Relaxed point defects in As2Se3 (C2/m)

Each is one defect in a periodic cell, named by the atoms that it adds and removes. Nearby atoms may have rearranged, and its site needn't be the most stable one. Unless it was free, the lattice is the bulk crystal's, which may come from another functional.

One As vacancy (As23Se36), relaxed in r2SCAN+rVV10:
59
Lattice="0 11.2011 0 -6.0315 -5.6005 -9.4841 -1.6159 11.2011 18.9363" pbc="T T T"
Se -5.883 -3.552 -6.86
Se -5.879 3.548 -6.859
Se -5.772 0 -6.735
Se -5.12 5.618 -5.709
As -4.84 -1.872 -5.417
As -4.839 1.88 -5.416
Se -3.46 0 -3.158
Se -3.425 3.768 -3.17
Se -3.427 7.438 -3.163
As -2.687 1.886 -1.326
As -2.68 5.601 -1.302
As -2.688 9.311 -1.327
Se -5.002 1.88 -0.33
Se -5.014 5.601 -0.303
Se -5.001 9.321 -0.331
Se -1.805 3.74 0.319
Se -1.804 7.46 0.32
Se -1.811 11.204 0.315
As -4.127 3.734 1.301
As -4.126 7.467 1.302
As -4.121 11.202 1.294
Se -6.606 3.732 2.728
Se -6.604 7.471 2.729
Se -6.633 11.201 2.73
Se -3.361 5.601 3.2
Se -3.376 9.349 3.188
Se -3.377 13.055 3.189
As -5.608 5.601 4.096
As -5.621 9.342 4.087
As -5.623 13.061 4.086
As -2.034 3.728 5.34
As -2.033 7.474 5.338
As -2.013 11.202 5.355
Se -4.249 7.5 6.295
Se -4.25 14.904 6.296
Se -4.262 11.201 6.385
Se -1.037 5.602 6.721
Se -1.021 9.34 6.725
Se -1.023 13.064 6.728
As -3.44 5.6 8.136
As -3.418 9.334 8.142
As -3.415 13.073 8.147
Se -5.85 5.6 9.049
Se -5.769 9.252 9.202
Se -5.77 13.155 9.207
Se -2.623 7.431 9.783
Se -2.553 11.203 9.83
Se -2.62 14.972 9.78
As -5.014 7.45 10.676
As -5.018 14.957 10.681
As -4.807 11.204 10.911
Se -4.174 9.306 12.65
Se -4.172 13.098 12.65
As -2.876 11.201 14.808
As -2.794 14.972 14.919
As -2.796 18.632 14.92
Se -1.824 13.073 16.173
Se -1.824 20.528 16.172
Se -1.801 16.802 16.335
